Relaxed structures from a DFT study of Ta(C2H4)Cl4 adsorbed on Al-terminated Al3Ta(110)

They can include metastable forms and reference structures, such as a clean host or a free molecule. Learned potentials proposed many of the starting structures, and made any amorphous part.

A slab (Al66C2Cl4H4Ta19), relaxed in rev-vdW-DF2 with the first 48 atoms held:
95
Lattice="10.8783 0 0 -2.7196 12.8247 0 0 0 25" pbc="T T F"
Al 1.36 2.138 6
Al 4.079 2.138 6
Al 6.799 2.138 6
Al 9.518 2.138 6
Al -1.36 6.412 6
Al 1.36 6.412 6
Al 4.079 6.412 6
Al 6.799 6.412 6
Al -1.36 10.687 6
Al 1.36 10.687 6
Al 4.079 10.687 6
Al 6.799 10.687 6
Al 0 0 7.36
Ta 2.72 0 7.36
Al 5.439 0 7.36
Ta 8.159 0 7.36
Ta 0 4.275 7.36
Al 2.72 4.275 7.36
Ta 5.439 4.275 7.36
Al 8.159 4.275 7.36
Al 0 8.55 7.36
Ta 2.72 8.55 7.36
Al 5.439 8.55 7.36
Ta 8.159 8.55 7.36
Al 1.36 2.138 8.72
Al 4.079 2.138 8.72
Al 6.799 2.138 8.72
Al 9.518 2.138 8.72
Al -1.36 6.412 8.72
Al 1.36 6.412 8.72
Al 4.079 6.412 8.72
Al 6.799 6.412 8.72
Al -1.36 10.687 8.72
Al 1.36 10.687 8.72
Al 4.079 10.687 8.72
Al 6.799 10.687 8.72
Ta 0 0 10.079
Al 2.72 0 10.079
Ta 5.439 0 10.079
Al 8.159 0 10.079
Al 0 4.275 10.079
Ta 2.72 4.275 10.079
Al 5.439 4.275 10.079
Ta 8.159 4.275 10.079
Ta 0 8.55 10.079
Al 2.72 8.55 10.079
Ta 5.439 8.55 10.079
Al 8.159 8.55 10.079
Al 1.359 2.142 11.415
Al 4.079 2.137 11.419
Al 6.798 2.133 11.413
Al 9.519 2.139 11.41
Al -1.358 6.407 11.387
Al 1.364 6.42 11.427
Al 4.08 6.423 11.44
Al 6.797 6.406 11.379
Al -1.355 10.691 11.387
Al 1.363 10.678 11.431
Al 4.079 10.677 11.432
Al 6.8 10.694 11.392
Ta -0.009 4.294 12.769
Ta 5.442 4.285 12.779
Ta 8.157 8.552 12.764
Ta -0.007 12.808 12.782
Ta 5.448 12.815 12.761
Al -0.006 8.55 12.948
Ta 2.74 8.554 12.895
Al -0.001 0.029 12.985
Al 8.158 4.244 12.982
Al 2.713 4.303 13.033
Al 5.459 8.549 13.01
Al 2.716 12.793 13.026
Al 9.519 2.139 14.049
Al 6.833 6.395 13.975
Al 9.488 6.399 14.005
Al -1.395 10.703 14.007
Al 6.827 10.71 14.01
Al 1.36 2.143 14.056
Al 4.074 2.133 14.06
Al 6.794 2.129 14.052
Al 1.308 6.413 14.135
Al 1.317 10.669 14.149
Al 4.13 10.739 14.149
Al 4.075 6.381 14.183
H 5.905 8.146 15.856
H 5.007 5.805 15.969
Ta 3.057 8.446 15.969
Cl 0.959 10.11 16.304
C 4.403 6.639 16.377
Cl 1.2 6.659 16.375
Cl 4.097 10.768 16.418
C 5.089 7.933 16.564
H 3.854 6.224 17.231
H 5.327 8.268 17.577
Cl 2.718 8.516 18.354

A slab (Al66C2Cl4H4Ta19), relaxed in rev-vdW-DF2 with the first 48 atoms held:
95
Lattice="10.8783 0 0 -2.7196 12.8247 0 0 0 25" pbc="T T F"
Al 1.36 2.138 6
Al 4.079 2.138 6
Al 6.799 2.138 6
Al 9.518 2.138 6
Al -1.36 6.412 6
Al 1.36 6.412 6
Al 4.079 6.412 6
Al 6.799 6.412 6
Al -1.36 10.687 6
Al 1.36 10.687 6
Al 4.079 10.687 6
Al 6.799 10.687 6
Al 0 0 7.36
Ta 2.72 0 7.36
Al 5.439 0 7.36
Ta 8.159 0 7.36
Ta 0 4.275 7.36
Al 2.72 4.275 7.36
Ta 5.439 4.275 7.36
Al 8.159 4.275 7.36
Al 0 8.55 7.36
Ta 2.72 8.55 7.36
Al 5.439 8.55 7.36
Ta 8.159 8.55 7.36
Al 1.36 2.138 8.72
Al 4.079 2.138 8.72
Al 6.799 2.138 8.72
Al 9.518 2.138 8.72
Al -1.36 6.412 8.72
Al 1.36 6.412 8.72
Al 4.079 6.412 8.72
Al 6.799 6.412 8.72
Al -1.36 10.687 8.72
Al 1.36 10.687 8.72
Al 4.079 10.687 8.72
Al 6.799 10.687 8.72
Ta 0 0 10.079
Al 2.72 0 10.079
Ta 5.439 0 10.079
Al 8.159 0 10.079
Al 0 4.275 10.079
Ta 2.72 4.275 10.079
Al 5.439 4.275 10.079
Ta 8.159 4.275 10.079
Ta 0 8.55 10.079
Al 2.72 8.55 10.079
Ta 5.439 8.55 10.079
Al 8.159 8.55 10.079
Al 1.36 2.128 11.431
Al 4.077 2.127 11.432
Al 6.795 2.141 11.386
Al 9.519 2.144 11.394
Al -1.36 6.42 11.413
Al 1.36 6.414 11.416
Al 4.08 6.405 11.416
Al 6.799 6.41 11.413
Al -1.361 10.699 11.441
Al 1.355 10.694 11.426
Al 4.076 10.682 11.389
Al 6.8 10.681 11.378
Ta 8.161 0.001 12.764
Ta 5.446 4.248 12.775
Ta -0.007 4.274 12.768
Ta 2.729 8.559 12.776
Ta 8.155 8.569 12.772
Ta 2.699 0.004 12.895
Al 2.726 12.821 12.948
Al 10.859 0.003 13.011
Al 2.724 4.244 13.024
Al 8.159 4.303 12.984
Al 5.441 8.514 12.984
Al 0.007 8.582 13.032
Al 6.834 2.153 14.006
Al 9.491 2.161 14.011
Al 4.113 10.672 14.005
Al 6.767 10.67 13.973
Al 4.125 2.116 14.149
Al -1.357 6.418 14.051
Al 1.365 6.412 14.055
Al 4.083 6.403 14.058
Al 6.799 6.409 14.052
Al 1.411 10.686 14.136
Al 1.31 2.19 14.15
Al -1.357 10.659 14.183
H 7.694 12.429 15.853
H 8.588 10.087 15.967
Ta -0.335 12.722 15.969
Cl 4.488 1.551 16.304
Cl 1.352 2.224 16.418
C -1.685 10.92 16.378
Cl 1.516 10.927 16.376
C -2.37 12.214 16.562
H -1.139 10.504 17.234
H -2.609 12.551 17.575
Cl 0.003 12.788 18.354

A slab (Al66C2Cl4H4Ta19), relaxed in rev-vdW-DF2 with the first 48 atoms held:
95
Lattice="10.8783 0 0 -2.7196 12.8247 0 0 0 25" pbc="T T F"
Al 1.36 2.138 6
Al 4.079 2.138 6
Al 6.799 2.138 6
Al 9.518 2.138 6
Al -1.36 6.412 6
Al 1.36 6.412 6
Al 4.079 6.412 6
Al 6.799 6.412 6
Al -1.36 10.687 6
Al 1.36 10.687 6
Al 4.079 10.687 6
Al 6.799 10.687 6
Al 0 0 7.36
Ta 2.72 0 7.36
Al 5.439 0 7.36
Ta 8.159 0 7.36
Ta 0 4.275 7.36
Al 2.72 4.275 7.36
Ta 5.439 4.275 7.36
Al 8.159 4.275 7.36
Al 0 8.55 7.36
Ta 2.72 8.55 7.36
Al 5.439 8.55 7.36
Ta 8.159 8.55 7.36
Al 1.36 2.138 8.72
Al 4.079 2.138 8.72
Al 6.799 2.138 8.72
Al 9.518 2.138 8.72
Al -1.36 6.412 8.72
Al 1.36 6.412 8.72
Al 4.079 6.412 8.72
Al 6.799 6.412 8.72
Al -1.36 10.687 8.72
Al 1.36 10.687 8.72
Al 4.079 10.687 8.72
Al 6.799 10.687 8.72
Ta 0 0 10.079
Al 2.72 0 10.079
Ta 5.439 0 10.079
Al 8.159 0 10.079
Al 0 4.275 10.079
Ta 2.72 4.275 10.079
Al 5.439 4.275 10.079
Ta 8.159 4.275 10.079
Ta 0 8.55 10.079
Al 2.72 8.55 10.079
Ta 5.439 8.55 10.079
Al 8.159 8.55 10.079
Al 1.359 2.131 11.416
Al 4.079 2.138 11.415
Al 6.8 2.144 11.416
Al 9.518 2.137 11.419
Al -1.361 6.418 11.425
Al 1.357 6.408 11.391
Al 4.082 6.408 11.398
Al 6.802 6.418 11.421
Al -1.363 10.681 11.421
Al 1.357 10.691 11.398
Al 4.082 10.691 11.391
Al 6.8 10.682 11.425
Ta 0.008 4.286 12.784
Ta 5.439 4.289 12.791
Ta 2.719 8.55 12.773
Ta 8.159 8.55 12.802
Ta 0 12.81 12.791
Ta 5.431 12.814 12.784
Al 5.434 0.021 12.987
Al 2.725 4.254 12.987
Al 0.001 8.537 12.981
Al 5.438 8.562 12.981
Al 8.164 4.314 13.057
Al 8.153 12.785 13.057
Al 1.388 6.396 14.005
Al 4.071 6.41 14.017
Al 1.369 10.69 14.018
Al 4.051 10.704 14.005
Al 1.351 2.137 14.054
Al 4.079 2.137 14.055
Al 6.807 2.138 14.054
Al 9.518 2.138 14.054
Al -1.343 6.439 14.134
Al 6.785 6.465 14.109
Al -1.346 10.635 14.109
Al 6.783 10.661 14.134
Cl -1.067 6.69 16.44
Cl 6.506 10.41 16.44
Cl 6.435 6.879 16.653
Ta 8.158 8.55 16.739
Cl -0.996 10.221 16.653
C 8.692 8.063 18.798
C 7.624 9.037 18.798
H 8.477 7.023 19.067
H -1.172 8.367 19.076
H 6.61 8.733 19.075
H 7.839 10.076 19.066

A slab (Al66C2Cl4H4Ta19), relaxed in rev-vdW-DF2 with the first 48 atoms held:
95
Lattice="10.8783 0 0 -2.7196 12.8247 0 0 0 25" pbc="T T F"
Al 1.36 2.138 6
Al 4.079 2.138 6
Al 6.799 2.138 6
Al 9.518 2.138 6
Al -1.36 6.412 6
Al 1.36 6.412 6
Al 4.079 6.412 6
Al 6.799 6.412 6
Al -1.36 10.687 6
Al 1.36 10.687 6
Al 4.079 10.687 6
Al 6.799 10.687 6
Al 0 0 7.36
Ta 2.72 0 7.36
Al 5.439 0 7.36
Ta 8.159 0 7.36
Ta 0 4.275 7.36
Al 2.72 4.275 7.36
Ta 5.439 4.275 7.36
Al 8.159 4.275 7.36
Al 0 8.55 7.36
Ta 2.72 8.55 7.36
Al 5.439 8.55 7.36
Ta 8.159 8.55 7.36
Al 1.36 2.138 8.72
Al 4.079 2.138 8.72
Al 6.799 2.138 8.72
Al 9.518 2.138 8.72
Al -1.36 6.412 8.72
Al 1.36 6.412 8.72
Al 4.079 6.412 8.72
Al 6.799 6.412 8.72
Al -1.36 10.687 8.72
Al 1.36 10.687 8.72
Al 4.079 10.687 8.72
Al 6.799 10.687 8.72
Ta 0 0 10.079
Al 2.72 0 10.079
Ta 5.439 0 10.079
Al 8.159 0 10.079
Al 0 4.275 10.079
Ta 2.72 4.275 10.079
Al 5.439 4.275 10.079
Ta 8.159 4.275 10.079
Ta 0 8.55 10.079
Al 2.72 8.55 10.079
Ta 5.439 8.55 10.079
Al 8.159 8.55 10.079
Al 1.357 2.136 11.421
Al 4.073 2.139 11.419
Al 6.8 2.133 11.414
Al 9.524 2.136 11.415
Al -1.356 6.4 11.389
Al 1.361 6.419 11.441
Al 4.081 6.423 11.42
Al 6.803 6.403 11.384
Al -1.359 10.69 11.411
Al 1.366 10.689 11.434
Al 4.085 10.686 11.407
Al 6.798 10.688 11.429
Ta 8.156 8.533 12.745
Ta -0.001 4.293 12.793
Ta 5.447 4.283 12.775
Ta -0.01 12.81 12.791
Ta 5.447 12.795 12.772
Al -0.012 8.525 12.918
Al 5.479 8.526 12.939
Ta 2.763 8.59 12.874
Al 2.696 12.811 12.948
Al 8.165 4.239 12.99
Al 8.159 12.806 13.025
Al 2.711 4.322 13.058
Al 6.837 6.388 14.006
Al 9.497 6.404 14.008
Al -1.389 10.656 14.04
Al 1.361 2.137 14.057
Al 4.084 2.142 14.062
Al 6.808 2.122 14.054
Al 9.519 2.123 14.056
Al 4.113 6.381 14.132
Al 4.128 10.846 14.117
Al 1.322 6.497 14.182
Al 1.277 10.559 14.164
Al 6.82 10.62 14.154
H 3.409 12.136 15.694
Ta 3.19 8.905 15.802
H 1.167 11.53 15.91
Cl 5.773 9.387 16.126
C 3.279 11.17 16.221
Cl 1.084 7.438 16.297
C 1.861 10.746 16.295
Cl 4.183 6.545 16.373
H 3.874 11.197 17.138
H 1.445 10.437 17.258
Cl 3.232 8.866 18.234

A slab (Al66C2Cl4H4Ta19), relaxed in rev-vdW-DF2 with the first 48 atoms held:
95
Lattice="10.8783 0 0 -2.7196 12.8247 0 0 0 25" pbc="T T F"
Al 1.36 2.138 6
Al 4.079 2.138 6
Al 6.799 2.138 6
Al 9.518 2.138 6
Al -1.36 6.412 6
Al 1.36 6.412 6
Al 4.079 6.412 6
Al 6.799 6.412 6
Al -1.36 10.687 6
Al 1.36 10.687 6
Al 4.079 10.687 6
Al 6.799 10.687 6
Al 0 0 7.36
Ta 2.72 0 7.36
Al 5.439 0 7.36
Ta 8.159 0 7.36
Ta 0 4.275 7.36
Al 2.72 4.275 7.36
Ta 5.439 4.275 7.36
Al 8.159 4.275 7.36
Al 0 8.55 7.36
Ta 2.72 8.55 7.36
Al 5.439 8.55 7.36
Ta 8.159 8.55 7.36
Al 1.36 2.138 8.72
Al 4.079 2.138 8.72
Al 6.799 2.138 8.72
Al 9.518 2.138 8.72
Al -1.36 6.412 8.72
Al 1.36 6.412 8.72
Al 4.079 6.412 8.72
Al 6.799 6.412 8.72
Al -1.36 10.687 8.72
Al 1.36 10.687 8.72
Al 4.079 10.687 8.72
Al 6.799 10.687 8.72
Ta 0 0 10.079
Al 2.72 0 10.079
Ta 5.439 0 10.079
Al 8.159 0 10.079
Al 0 4.275 10.079
Ta 2.72 4.275 10.079
Al 5.439 4.275 10.079
Ta 8.159 4.275 10.079
Ta 0 8.55 10.079
Al 2.72 8.55 10.079
Ta 5.439 8.55 10.079
Al 8.159 8.55 10.079
Al 1.361 2.133 11.389
Al 4.08 2.143 11.427
Al 6.796 2.143 11.42
Al 9.514 2.134 11.399
Al -1.361 6.417 11.389
Al 1.364 6.416 11.398
Al 4.082 6.407 11.421
Al 6.798 6.406 11.427
Al -1.36 10.687 11.413
Al 1.363 10.695 11.416
Al 4.079 10.687 11.42
Al 6.795 10.68 11.416
Ta 2.711 0.016 12.78
Ta 8.155 0.009 12.796
Ta -0.001 4.275 12.773
Ta 5.438 4.275 12.802
Ta 2.721 8.541 12.796
Ta 8.166 8.534 12.78
Al 2.718 4.265 12.981
Al 8.159 4.285 12.981
Al 0.005 8.573 12.989
Al 8.152 12.802 12.989
Al 5.434 0.042 13.054
Al 5.443 8.508 13.054
Al 1.331 2.121 14.004
Al 9.527 2.134 14.018
Al -1.333 6.429 14.004
Al 1.348 6.416 14.017
Al 4.06 2.166 14.134
Al 6.812 2.19 14.11
Al 4.064 6.36 14.111
Al 6.817 6.385 14.133
Al -1.361 10.687 14.05
Al 1.358 10.696 14.054
Al 4.078 10.687 14.056
Al 6.799 10.678 14.054
Cl 3.785 2.42 16.44
Cl 7.089 6.139 16.44
Cl 3.711 5.951 16.648
Cl 7.162 2.611 16.655
Ta 5.437 4.279 16.738
C 4.895 3.798 18.797
C 5.963 4.772 18.798
H 5.109 2.759 19.069
H 3.879 4.103 19.07
H 6.976 4.468 19.08
H 5.746 5.812 19.064
